Relaxed point defects in YBiGeO5 (Pbca)

Each is one defect in a periodic cell, named by the atoms that it adds and removes. Nearby atoms may have rearranged, and its site needn't be the most stable one. Unless it was free, the lattice is the bulk crystal's, which may come from another functional.

Bi in place of one Y atom (Bi17Ge16O80Y15, charge +1, atomic moments summing to 0.9 μB), relaxed in r2SCAN:
128
Lattice="-10.7029 0 0 0 0 -11.0656 0 -15.2741 0" pbc="T T T"
O -9.06 -13.31 -10.781
O -3.674 -13.35 -10.751
O -9.694 -5.711 -10.774
O -4.34 -5.719 -10.771
O -9.075 -8.602 -10.604
O -3.726 -8.607 -10.607
O -9.644 -0.923 -10.595
O -4.293 -0.943 -10.601
Ge -10.662 -9.112 -9.996
Ge -5.317 -9.104 -10.002
Ge -8.046 -1.47 -9.972
Ge -2.711 -1.485 -10.015
Bi -10.661 -14.447 -9.5
Y -5.288 -14.44 -9.498
Bi -2.929 -11.594 -9.455
Y -8.086 -6.813 -9.508
Y -2.731 -6.819 -9.508
Bi -8.229 -11.6 -9.433
Bi -10.489 -4.014 -9.438
Bi -5.127 -4.011 -9.442
O -10.339 -10.675 -9.174
O -5.009 -10.671 -9.182
O -8.386 -3.024 -9.172
O -3.008 -3.038 -9.192
O -6.133 -7.96 -8.951
O -1.89 -0.32 -8.952
O -0.776 -7.964 -8.95
O -7.246 -0.307 -8.937
O -1.326 -12.953 -8.483
O -6.684 -12.937 -8.461
O -6.691 -5.311 -8.472
O -1.341 -5.318 -8.464
O -9.359 -12.951 -8.142
O -3.997 -12.927 -8.126
O -9.368 -5.311 -8.132
O -4.015 -5.319 -8.136
O -8.805 -7.957 -7.651
O -3.453 -7.972 -7.656
O -9.923 -0.311 -7.646
O -4.565 -0.312 -7.646
O -7.696 -10.679 -7.424
O -2.303 -10.681 -7.434
O -5.696 -3.031 -7.429
O -0.364 -3.027 -7.428
Bi -5.572 -11.624 -7.15
Bi -0.21 -11.6 -7.152
Bi -7.8 -4.005 -7.16
Bi -2.462 -4.01 -7.16
Y -7.938 -14.438 -7.08
Y -2.638 -14.431 -7.064
Y -5.409 -6.821 -7.097
Y -0.057 -6.816 -7.094
Ge -7.995 -9.109 -6.604
Ge -2.635 -9.117 -6.608
Ge -5.382 -1.475 -6.608
Ge -0.061 -1.477 -6.603
O -6.405 -8.608 -5.998
O -1.049 -8.606 -5.998
O -6.962 -0.943 -5.993
O -1.634 -0.935 -6
O -6.35 -13.34 -5.825
O -1.002 -13.334 -5.849
O -7.013 -5.716 -5.834
O -1.662 -5.708 -5.826
O -9.051 -9.584 -5.251
O -3.691 -9.587 -5.255
O -9.697 -1.918 -5.253
O -4.339 -1.93 -5.239
O -9.078 -14.319 -5.079
O -3.729 -14.318 -5.06
O -9.647 -6.687 -5.073
O -4.294 -6.692 -5.079
Ge -10.664 -13.796 -4.474
Ge -8.061 -6.169 -4.466
Ge -2.713 -6.169 -4.463
Ge -5.315 -13.798 -4.449
Y -10.644 -8.462 -3.971
Y -5.291 -8.465 -3.974
Y -8.081 -0.831 -3.977
Y -2.743 -0.834 -3.969
Bi -8.251 -11.276 -3.903
Bi -2.895 -11.275 -3.902
Bi -10.474 -3.655 -3.912
Bi -5.13 -3.643 -3.902
O -10.362 -12.233 -3.66
O -8.364 -4.601 -3.654
O -5.005 -12.234 -3.644
O -3.023 -4.606 -3.644
O -6.134 -14.948 -3.404
O -0.782 -14.949 -3.429
O -7.248 -7.323 -3.424
O -1.898 -7.323 -3.422
O -6.689 -9.964 -2.933
O -1.337 -9.962 -2.932
O -6.691 -2.325 -2.928
O -1.339 -2.331 -2.946
O -9.363 -9.962 -2.604
O -4.013 -9.961 -2.605
O -9.368 -2.33 -2.609
O -4.016 -2.327 -2.596
O -8.811 -14.963 -2.113
O -3.446 -14.959 -2.102
O -9.923 -7.321 -2.116
O -4.573 -7.32 -2.118
O -7.694 -12.238 -1.873
O -2.342 -12.226 -1.869
O -5.696 -4.599 -1.881
O -0.343 -4.606 -1.899
Bi -5.572 -11.27 -1.633
Bi -0.217 -11.271 -1.634
Y -7.968 -8.461 -1.565
Y -2.615 -8.463 -1.565
Bi -7.805 -3.651 -1.633
Bi -2.451 -3.649 -1.64
Y -5.413 -0.831 -1.557
Y -0.064 -0.836 -1.604
Ge -7.991 -13.809 -1.081
Ge -2.651 -13.788 -1.069
Ge -5.389 -6.168 -1.074
Ge -0.037 -6.168 -1.076
O -1.029 -14.301 -0.489
O -6.973 -6.686 -0.463
O -1.621 -6.685 -0.464
O -6.419 -14.325 -0.445
O -6.371 -9.574 -0.29
O -1.013 -9.577 -0.287
O -7.034 -1.918 -0.293
O -1.647 -1.91 -0.305

Bi in place of one Ge atom (Bi17Ge15O80Y16, charge +1), loosely relaxed in r2SCAN:
128
Lattice="-10.7029 0 0 0 0 -11.0656 0 -15.2741 0" pbc="T T T"
O -9.073 -13.354 -10.809
O -3.713 -13.336 -10.799
O -9.708 -5.663 -10.755
O -4.329 -5.699 -10.794
O -3.738 -8.58 -10.608
O -9.087 -8.54 -10.63
O -9.614 -0.951 -10.584
O -4.263 -0.954 -10.595
Ge -10.664 -9.071 -10.029
Ge -5.327 -9.098 -10.009
Ge -8.04 -1.498 -9.98
Ge -2.698 -1.492 -9.949
Y -10.64 -14.439 -9.489
Y -5.284 -14.44 -9.547
Bi -8.231 -11.657 -9.479
Bi -2.914 -11.616 -9.501
Y -8.093 -6.791 -9.504
Y -2.737 -6.811 -9.509
Bi -5.138 -4.001 -9.451
Bi -10.495 -3.984 -9.396
O -10.339 -10.665 -9.28
O -5.016 -10.664 -9.201
O -8.385 -3.029 -9.133
O -3.051 -3.045 -9.139
O -0.775 -7.951 -8.953
O -6.143 -7.949 -8.962
O -7.187 -0.349 -8.967
O -1.873 -0.376 -8.858
O -6.666 -12.944 -8.497
O -1.329 -12.912 -8.525
O -6.698 -5.308 -8.464
O -1.346 -5.302 -8.443
O -4.014 -12.918 -8.164
O -4.032 -5.331 -8.151
O -9.348 -12.943 -8.144
O -9.381 -5.286 -8.092
O -8.805 -7.947 -7.657
O -9.831 -0.314 -7.661
O -4.567 -0.308 -7.669
O -3.455 -7.934 -7.645
O -7.686 -10.664 -7.462
O -2.316 -10.613 -7.515
O -5.67 -3.053 -7.428
O -0.45 -2.94 -7.355
Bi -0.221 -11.496 -7.287
Y -7.87 -14.455 -7.163
Bi -5.577 -11.601 -7.186
Y -2.685 -14.389 -7.142
Y -5.42 -6.826 -7.103
Y -0.061 -6.815 -7.087
Bi -7.783 -4.001 -7.139
Bi -2.511 -4.041 -7.141
Ge -7.99 -9.11 -6.624
Ge -2.64 -9.099 -6.619
Ge -5.34 -1.492 -6.624
Ge -10.643 -1.432 -6.587
O -6.4 -8.615 -6.009
O -1.049 -8.61 -6
O -6.911 -0.971 -5.992
O -1.298 -13.002 -5.888
O -6.333 -13.347 -5.845
O -7.009 -5.723 -5.825
O -1.667 -5.726 -5.817
O -1.262 -0.502 -5.76
O -9.04 -9.564 -5.258
O -3.688 -9.587 -5.263
O -4.23 -1.979 -5.31
O -9.626 -1.931 -5.218
O -8.924 -14.353 -5.126
O -3.731 -14.365 -5.067
O -9.656 -6.686 -5.07
O -4.308 -6.686 -5.073
Bi -0.117 -13.965 -4.56
Ge -5.311 -13.812 -4.462
Ge -8.067 -6.179 -4.468
Ge -2.721 -6.185 -4.459
Y -10.644 -8.466 -3.97
Y -5.295 -8.475 -3.983
Y -8 -0.898 -3.961
Bi -8.233 -11.255 -3.918
Bi -2.9 -11.272 -3.896
Bi -10.475 -3.662 -3.893
Bi -5.122 -3.689 -3.905
Y -2.84 -0.864 -3.888
O -10.357 -12.183 -3.652
O -8.371 -4.613 -3.653
O -5.01 -12.256 -3.641
O -3.032 -4.624 -3.637
O -6.101 -14.995 -3.424
O -7.248 -7.33 -3.429
O -1.902 -7.333 -3.419
O -1.051 -14.915 -3.079
O -6.686 -9.969 -2.941
O -1.342 -9.96 -2.926
O -6.678 -2.368 -2.916
O -1.351 -2.342 -2.926
O -9.358 -9.952 -2.607
O -4.021 -9.969 -2.593
O -9.361 -2.355 -2.581
O -4.036 -2.356 -2.592
O -8.868 -14.952 -2.183
O -3.532 -14.964 -2.086
O -9.915 -7.297 -2.116
O -4.579 -7.33 -2.127
O -7.689 -12.26 -1.913
O -2.295 -12.276 -1.88
O -5.697 -4.631 -1.923
O -0.353 -4.607 -1.893
Bi -5.584 -11.288 -1.633
Bi -0.218 -11.251 -1.614
Y -7.962 -8.451 -1.57
Y -2.629 -8.458 -1.567
Bi -7.802 -3.697 -1.625
Bi -2.454 -3.68 -1.62
Y -5.428 -0.862 -1.528
Y -0.049 -0.919 -1.468
Ge -8.031 -13.821 -1.112
Ge -2.638 -13.835 -1.072
Ge -5.384 -6.177 -1.078
Ge -0.033 -6.161 -1.061
O -6.465 -14.372 -0.476
O -6.977 -6.661 -0.464
O -1.62 -6.676 -0.46
O -1.115 -14.419 -0.376
O -6.37 -9.559 -0.309
O -1.019 -9.539 -0.314
O -7.007 -1.992 -0.276
O -1.641 -2.004 -0.228

Bi in place of one Ge atom (Bi17Ge15O80Y16, charge -1), loosely relaxed in r2SCAN:
128
Lattice="-10.7029 0 0 0 0 -11.0656 0 -15.2741 0" pbc="T T T"
O -3.615 -13.443 -10.859
O -9.06 -13.356 -10.772
O -9.693 -5.674 -10.762
O -4.32 -5.692 -10.794
O -9.079 -8.547 -10.635
O -3.732 -8.539 -10.634
O -4.323 -1.022 -10.567
O -9.656 -0.995 -10.529
Ge -10.661 -9.088 -10.031
Ge -5.3 -9.112 -10.032
Ge -8.052 -1.491 -9.963
Ge -2.723 -1.484 -9.947
Y -5.266 -14.441 -9.56
Bi -2.855 -11.748 -9.628
Y -8.08 -6.814 -9.511
Y -2.724 -6.808 -9.516
Bi -5.126 -3.993 -9.45
Y -10.622 -14.448 -9.446
Bi -8.254 -11.641 -9.448
Bi -10.474 -3.985 -9.401
O -10.358 -10.667 -9.273
O -4.972 -10.704 -9.302
O -3.033 -3.061 -9.149
O -8.362 -3.046 -9.133
O -6.121 -7.98 -8.961
O -0.755 -7.931 -8.971
O -7.212 -0.337 -8.955
O -1.875 -0.406 -8.848
O -6.648 -12.927 -8.525
O -1.32 -12.937 -8.546
O -6.687 -5.32 -8.466
O -1.334 -5.301 -8.45
O -3.989 -12.958 -8.233
O -9.34 -12.928 -8.118
O -9.365 -5.305 -8.108
O -4.017 -5.325 -8.146
O -8.791 -7.956 -7.659
O -3.441 -7.928 -7.652
O -4.573 -0.318 -7.656
O -2.338 -10.615 -7.562
O -7.636 -10.659 -7.457
O -9.926 -0.241 -7.533
O -5.663 -3.067 -7.427
O -0.369 -3 -7.355
Bi -5.493 -11.605 -7.256
Bi -0.292 -11.561 -7.209
Y -7.866 -14.393 -7.086
Y -2.655 -14.401 -7.087
Y -5.406 -6.833 -7.107
Y -0.053 -6.826 -7.096
Bi -7.777 -4.004 -7.144
Bi -2.481 -4.021 -7.147
Ge -7.981 -9.124 -6.62
Ge -2.637 -9.122 -6.641
Ge -5.367 -1.492 -6.621
Ge -0.067 -1.433 -6.564
O -6.405 -8.588 -5.997
O -1.051 -8.609 -6.01
O -6.964 -1.021 -6.032
O -6.152 -13.344 -5.946
O -1.318 -13.004 -5.89
O -1.585 -0.808 -5.865
O -6.995 -5.722 -5.831
O -1.66 -5.725 -5.832
O -9.047 -9.58 -5.271
O -3.674 -9.593 -5.27
O -4.337 -1.966 -5.244
O -9.74 -1.825 -5.159
O -8.602 -14.153 -5.054
O -9.637 -6.698 -5.084
O -4.296 -6.699 -5.082
O -3.697 -14.357 -5.028
Bi -0.045 -14.073 -4.489
Ge -5.283 -13.801 -4.466
Ge -8.056 -6.172 -4.473
Ge -2.714 -6.179 -4.471
Y -10.63 -8.478 -3.978
Y -5.285 -8.497 -3.985
Y -8.022 -0.787 -4.01
Bi -8.277 -11.323 -3.935
Bi -2.864 -11.302 -3.888
Bi -5.151 -3.664 -3.901
Bi -10.483 -3.607 -3.896
Y -2.849 -0.835 -3.849
O -8.358 -4.596 -3.681
O -3.028 -4.614 -3.661
O -5.006 -12.239 -3.648
O -10.359 -12.149 -3.633
O -6.112 -14.978 -3.454
O -7.233 -7.315 -3.426
O -1.884 -7.316 -3.427
O -6.678 -9.973 -2.95
O -1.334 -9.943 -2.934
O -6.702 -2.344 -2.936
O -1.352 -2.341 -2.932
O -1.332 -14.795 -2.743
O -4.004 -9.966 -2.594
O -9.341 -9.929 -2.614
O -4.048 -2.366 -2.567
O -9.372 -2.331 -2.574
O -8.888 -14.952 -2.133
O -3.73 -14.914 -2.08
O -9.904 -7.286 -2.13
O -4.568 -7.305 -2.143
O -7.704 -12.253 -1.901
O -2.293 -12.246 -1.859
O -5.705 -4.61 -1.893
O -0.332 -4.591 -1.893
Bi -5.578 -11.287 -1.651
Bi -0.192 -11.258 -1.645
Y -7.951 -8.467 -1.585
Y -2.615 -8.455 -1.581
Bi -7.829 -3.661 -1.642
Bi -2.461 -3.677 -1.634
Y -5.471 -0.856 -1.534
Y -0.089 -0.876 -1.458
Ge -2.516 -13.931 -1.231
Ge -8.04 -13.809 -1.088
Ge -5.38 -6.168 -1.08
Ge -0.023 -6.153 -1.072
O -6.473 -14.366 -0.468
O -6.963 -6.675 -0.457
O -1.618 -6.647 -0.475
O -1.083 -14.4 -0.258
O -6.352 -9.538 -0.334
O -1.012 -9.503 -0.333
O -7.051 -1.984 -0.28
O -1.697 -1.981 -0.255

Ge in place of one O atom (Bi16Ge17O79Y16, charge +2), loosely relaxed in r2SCAN:
128
Lattice="-10.7029 0 0 0 0 -11.0656 0 -15.2741 0" pbc="T T T"
O -3.71 -13.349 -10.779
O -9.7 -5.741 -10.775
O -4.356 -5.702 -10.772
O -9.051 -13.332 -10.718
Bi -8.567 -11.002 -10.686
O -9.173 -8.567 -10.581
O -3.833 -8.612 -10.629
O -4.301 -0.955 -10.576
O -9.625 -0.946 -10.62
Ge -0.109 -9.053 -10.008
Ge -8.056 -1.498 -9.991
Ge -2.714 -1.485 -9.99
Ge -5.361 -9.165 -9.917
Y -10.695 -14.512 -9.584
Y -5.292 -14.489 -9.486
Bi -2.882 -11.665 -9.488
Y -8.093 -6.809 -9.481
Y -2.787 -6.791 -9.509
Bi -10.487 -4.013 -9.451
Bi -5.14 -3.989 -9.436
O -10.434 -10.632 -9.248
O -8.392 -3.047 -9.172
O -3.023 -3.042 -9.176
O -4.947 -10.709 -9.098
O -1.909 -0.312 -8.953
O -6.178 -8 -8.893
O -0.878 -7.938 -8.923
O -7.237 -0.372 -8.91
O -1.209 -12.948 -8.471
O -6.701 -5.313 -8.473
O -1.348 -5.308 -8.47
O -6.679 -12.994 -8.274
Ge -8.257 -12.031 -8.279
O -3.956 -12.994 -8.15
O -9.378 -5.327 -8.124
O -4.02 -5.306 -8.131
O -8.845 -8.039 -7.668
O -3.499 -7.974 -7.672
O -4.574 -0.32 -7.604
O -9.921 -0.214 -7.641
O -0.344 -2.977 -7.473
O -2.366 -10.695 -7.411
O -5.679 -3.066 -7.408
O -7.476 -10.693 -7.25
Bi -7.815 -3.998 -7.159
Bi -2.449 -3.992 -7.169
Y -2.578 -14.474 -7.068
Bi -0.32 -11.534 -7.124
Y -5.419 -6.787 -7.087
Y -0.08 -6.807 -7.097
Y -7.855 -14.668 -6.966
Bi -5.363 -11.686 -7.043
Ge -7.991 -9.091 -6.56
Ge -2.676 -9.098 -6.615
Ge -5.318 -1.533 -6.578
Ge -0.009 -1.442 -6.623
O -1.075 -8.629 -6.018
O -6.433 -8.542 -5.951
O -1.581 -0.925 -5.982
O -6.901 -1.045 -5.908
O -6.323 -13.38 -5.773
O -0.994 -13.291 -5.826
O -7.023 -5.696 -5.833
O -1.661 -5.715 -5.826
O -9.076 -9.642 -5.264
O -3.742 -9.587 -5.276
O -9.652 -1.925 -5.276
O -4.259 -1.989 -5.235
O -9.062 -14.358 -5.063
O -9.64 -6.726 -5.101
O -4.296 -6.688 -5.076
O -3.705 -14.315 -5.041
Ge -10.646 -13.811 -4.475
Ge -8.079 -6.155 -4.481
Ge -2.715 -6.163 -4.464
Ge -5.295 -13.844 -4.401
Y -10.67 -8.465 -3.99
Y -5.304 -8.442 -3.973
Y -2.724 -0.847 -3.96
Bi -8.246 -11.274 -3.881
Bi -2.919 -11.279 -3.947
Bi -5.127 -3.672 -3.884
Bi -10.49 -3.639 -3.92
Y -8.086 -0.867 -3.904
O -10.326 -12.244 -3.668
O -8.402 -4.605 -3.658
O -5.018 -12.25 -3.619
O -3.025 -4.616 -3.626
O -6.129 -14.982 -3.364
O -0.776 -14.945 -3.426
O -7.263 -7.302 -3.425
O -1.914 -7.332 -3.428
O -1.379 -9.964 -2.994
O -6.694 -9.945 -2.868
O -6.694 -2.356 -2.91
O -1.341 -2.331 -2.927
O -4.023 -9.955 -2.637
O -9.396 -9.949 -2.634
O -4.018 -2.355 -2.581
O -9.378 -2.333 -2.605
O -8.821 -14.962 -2.092
O -3.474 -14.982 -2.117
O -9.945 -7.316 -2.133
O -4.609 -7.328 -2.113
O -2.414 -12.24 -1.909
O -5.736 -4.628 -1.882
O -0.347 -4.608 -1.902
O -7.648 -12.277 -1.795
Bi -5.509 -11.29 -1.656
Bi -0.301 -11.284 -1.702
Y -8 -8.391 -1.619
Y -2.66 -8.441 -1.578
Bi -7.824 -3.67 -1.623
Bi -2.449 -3.654 -1.618
Y -0.074 -0.843 -1.583
Y -5.406 -0.878 -1.535
Ge -2.674 -13.812 -1.093
Ge -5.407 -6.176 -1.057
Ge -0.056 -6.166 -1.078
Ge -7.993 -13.864 -1.008
O -1.081 -14.314 -0.488
O -1.636 -6.693 -0.459
O -6.425 -14.4 -0.396
O -6.975 -6.733 -0.437
O -1.089 -9.552 -0.335
O -7.01 -1.977 -0.279
O -1.657 -1.923 -0.285
O -6.538 -9.695 -0.128

Ge in place of one O atom (Bi16Ge17O79Y16, charge +4), loosely relaxed in r2SCAN:
128
Lattice="-10.7029 0 0 0 0 -11.0656 0 -15.2741 0" pbc="T T T"
O -3.691 -13.144 -10.924
O -9.037 -13.362 -10.759
O -9.727 -5.749 -10.762
O -4.332 -5.658 -10.8
O -9.106 -8.66 -10.643
O -3.705 -8.604 -10.61
O -9.645 -0.904 -10.581
O -4.272 -0.915 -10.603
Ge -5.299 -9.098 -10.002
Ge -0.021 -9.077 -10.031
Ge -8.07 -1.468 -9.988
Ge -2.711 -1.479 -9.964
Y -5.284 -14.426 -9.603
Y -10.664 -14.432 -9.454
Y -8.09 -6.808 -9.496
Y -2.743 -6.755 -9.539
Bi -5.159 -3.971 -9.452
Bi -2.857 -11.607 -9.404
Bi -10.476 -4.008 -9.443
Bi -8.195 -11.618 -9.341
O -10.468 -10.655 -9.168
O -4.942 -10.675 -9.207
O -8.388 -3.009 -9.149
O -3.063 -3.026 -9.15
O -0.826 -7.94 -8.993
O -7.19 -0.291 -9.021
O -6.146 -7.985 -8.95
O -1.92 -0.317 -8.887
O -6.656 -12.92 -8.504
O -6.703 -5.315 -8.476
O -1.345 -5.292 -8.453
O -4.021 -12.957 -8.208
O -1.327 -13.004 -8.16
O -4.038 -5.311 -8.171
O -9.351 -12.903 -8.082
O -9.372 -5.29 -8.113
O -9.748 -0.366 -7.763
O -8.843 -7.998 -7.682
O -3.451 -7.902 -7.704
O -4.629 -0.302 -7.69
O -7.631 -10.658 -7.392
O -5.648 -3.08 -7.39
O -0.499 -2.904 -7.433
O -2.386 -10.676 -7.335
Y -7.877 -14.484 -7.152
Bi -5.544 -11.625 -7.188
Bi -0.187 -11.478 -7.167
Bi -2.529 -4.049 -7.151
Y -2.805 -14.463 -7.141
Y -5.412 -6.787 -7.111
Y -0.064 -6.789 -7.106
Bi -7.783 -3.998 -7.147
Ge -2.622 -9.028 -6.665
Ge -10.564 -1.459 -6.691
Ge -7.975 -9.071 -6.608
Ge -5.346 -1.506 -6.612
O -1.01 -8.605 -6.079
O -6.414 -8.551 -5.98
O -6.927 -0.989 -5.999
O -6.341 -13.376 -5.893
O -1.108 -0.287 -5.885
O -7.029 -5.712 -5.831
O -1.654 -5.739 -5.796
O -3.748 -9.36 -5.31
O -4.157 -1.884 -5.334
O -8.98 -9.62 -5.229
O -9.689 -1.933 -5.237
O -9.111 -14.438 -5.139
O -9.645 -6.772 -5.09
O -4.321 -6.585 -5.061
O -3.705 -14.24 -5.031
O -0.736 -12.786 -4.867
Ge -0.102 -14.478 -4.765
Ge -5.36 -13.836 -4.48
Ge -8.095 -6.167 -4.483
Ge -2.698 -6.202 -4.436
Bi -3.292 -11.22 -4.281
Y -10.67 -8.522 -4.026
Y -5.31 -8.322 -3.975
Y -8.023 -0.914 -3.97
Bi -8.07 -11.208 -3.922
Bi -10.518 -3.673 -3.889
Bi -5.081 -3.701 -3.907
Y -2.82 -0.833 -3.83
O -5.346 -12.225 -3.68
O -8.429 -4.617 -3.665
O -1.263 -10.441 -3.605
O -2.991 -4.672 -3.557
O -6.083 -15.048 -3.451
O -1.957 -7.482 -3.456
O -7.251 -7.274 -3.405
O -0.815 -14.949 -3.248
Ge -0.749 -12.121 -3.113
O -6.674 -9.944 -2.961
O -6.678 -2.394 -2.95
O -1.358 -2.326 -2.921
O -9.337 -9.981 -2.62
O -3.997 -10.006 -2.649
O -4.026 -2.357 -2.591
O -9.377 -2.349 -2.603
O -2.359 -12.493 -2.338
O -8.773 -14.978 -2.141
O -9.95 -7.351 -2.146
O -4.577 -7.354 -2.073
O -3.486 -15.031 -2.039
O -5.714 -4.651 -1.973
O -0.349 -4.617 -1.88
O -7.854 -12.177 -1.783
Bi -5.545 -11.263 -1.594
Y -7.954 -8.359 -1.567
Bi -7.821 -3.68 -1.649
Bi -2.439 -3.65 -1.586
Y -2.649 -8.494 -1.529
Y -5.44 -0.897 -1.54
Y -0.022 -0.871 -1.497
Ge -7.988 -13.852 -1.063
Ge -2.629 -13.816 -1.115
Ge -5.382 -6.155 -1.071
Ge -0.046 -6.194 -1.089
Bi -10.027 -11.27 -1.012
O -6.366 -14.276 -0.531
O -1.634 -6.736 -0.507
O -1.051 -14.224 -0.428
O -0.933 -9.669 -0.419
O -6.968 -6.662 -0.445
O -6.337 -9.56 -0.321
O -7.056 -1.943 -0.31
O -1.637 -1.918 -0.244

Ge in place of one O atom (Bi16Ge17O79Y16, charge +6), loosely relaxed in r2SCAN:
128
Lattice="-10.7029 0 0 0 0 -11.0656 0 -15.2741 0" pbc="T T T"
O -9.106 -13.174 -10.947
O -3.783 -13.253 -10.804
O -9.721 -5.676 -10.762
O -4.339 -5.691 -10.788
O -9.12 -8.572 -10.672
O -9.53 -0.798 -10.663
O -4.234 -0.937 -10.585
O -3.769 -8.598 -10.547
Ge -0.049 -9.082 -10.224
Ge -8.031 -1.472 -9.971
Ge -2.668 -1.489 -9.964
Ge -5.355 -9.052 -9.905
O -10.496 -10.793 -9.612
Y -10.633 -14.46 -9.476
Y -5.294 -14.491 -9.522
Bi -8.166 -11.646 -9.463
Y -2.768 -6.772 -9.482
Bi -2.979 -11.582 -9.419
Y -8.158 -6.806 -9.445
Bi -10.508 -3.984 -9.406
Bi -5.144 -3.981 -9.44
O -5.065 -10.669 -9.181
O -2.992 -3.06 -9.179
O -8.472 -2.978 -9.116
O -0.845 -8.059 -9.043
O -6.258 -7.993 -8.859
O -7.163 -0.366 -8.914
O -1.869 -0.323 -8.894
O -6.684 -12.941 -8.48
O -6.729 -5.297 -8.491
O -1.36 -12.96 -8.359
O -1.365 -5.314 -8.419
O -9.371 -12.942 -8.247
O -4.06 -12.901 -8.121
O -9.4 -5.304 -8.097
O -4.06 -5.331 -8.127
O -9.73 -0.341 -7.765
O -3.56 -7.972 -7.681
O -4.555 -0.301 -7.651
O -8.991 -8.133 -7.594
Bi -0.172 -11.41 -7.534
O -2.37 -10.656 -7.433
O -5.646 -3.059 -7.383
O -0.519 -2.849 -7.36
O -7.876 -10.803 -7.296
Y -2.744 -14.413 -7.184
Bi -5.613 -11.599 -7.16
Y -0.128 -6.809 -7.158
Bi -7.788 -3.979 -7.156
Y -7.883 -14.463 -7.133
Y -5.468 -6.795 -7.095
Bi -2.538 -4.028 -7.14
Ge -10.57 -1.381 -6.656
Ge -2.722 -9.092 -6.632
Ge -5.329 -1.491 -6.601
Ge -8.172 -9.233 -6.516
O -1.149 -8.528 -6.044
O -6.891 -0.94 -5.973
O -6.642 -8.693 -5.852
O -1.036 -0.113 -5.876
O -6.303 -13.362 -5.797
O -7.002 -5.703 -5.84
O -1.673 -5.73 -5.741
O -3.803 -9.605 -5.297
O -4.153 -1.848 -5.3
O -0.51 -12.529 -5.249
O -9.607 -6.7 -5.155
O -9.665 -1.846 -5.219
O -9.043 -14.311 -5.101
O -4.375 -6.696 -5.062
O -3.581 -14.19 -5.042
O -9.334 -9.879 -5.043
Ge -0.043 -14.261 -4.754
Ge -5.224 -13.872 -4.466
Ge -8.052 -6.137 -4.487
Ge -10.488 -11.121 -4.359
Ge -2.819 -6.127 -4.445
Y -0.173 -8.072 -4.051
Bi -3.057 -11.3 -4.005
Y -5.352 -8.43 -3.968
Y -7.989 -0.872 -3.97
Bi -7.486 -11.734 -3.854
Bi -10.464 -3.62 -3.926
Bi -5.12 -3.601 -3.894
Y -2.762 -0.779 -3.841
O -8.391 -4.588 -3.675
O -5.169 -12.242 -3.631
O -1.043 -10.16 -3.611
O -3.088 -4.603 -3.574
O -6.027 -15.007 -3.416
O -7.299 -7.303 -3.407
O -2.09 -7.33 -3.363
O -0.813 -14.755 -3.281
O -9.643 -11.827 -3.001
O -1.317 -2.267 -2.954
O -6.682 -2.329 -2.884
O -6.742 -10 -2.813
O -3.943 -9.927 -2.626
O -9.364 -2.31 -2.595
O -3.995 -2.293 -2.588
O -8.772 -14.912 -2.202
O -3.477 -14.913 -2.082
O -9.966 -7.38 -2.11
O -4.724 -7.384 -2.053
O -0.368 -4.657 -1.967
O -2.298 -12.177 -1.901
O -5.73 -4.605 -1.937
O -7.322 -12.356 -1.829
Bi -7.825 -3.664 -1.611
Bi -2.409 -3.587 -1.617
Y -10.688 -0.809 -1.567
Y -2.746 -8.366 -1.463
Y -7.905 -8.299 -1.503
Y -5.411 -0.901 -1.488
Bi -5.416 -11.129 -1.395
Ge -7.953 -13.869 -1.07
Ge -2.712 -13.735 -1.062
Bi -0.275 -11.793 -1.086
Ge -0.046 -6.163 -1.062
Ge -5.424 -6.119 -1.055
O -0.997 -9.618 -0.595
O -6.472 -14.478 -0.361
O -1.041 -14.026 -0.435
O -1.616 -6.705 -0.436
O -7.007 -6.632 -0.404
O -1.591 -1.832 -0.276
O -6.379 -9.517 -0.236
O -6.975 -2.043 -0.222
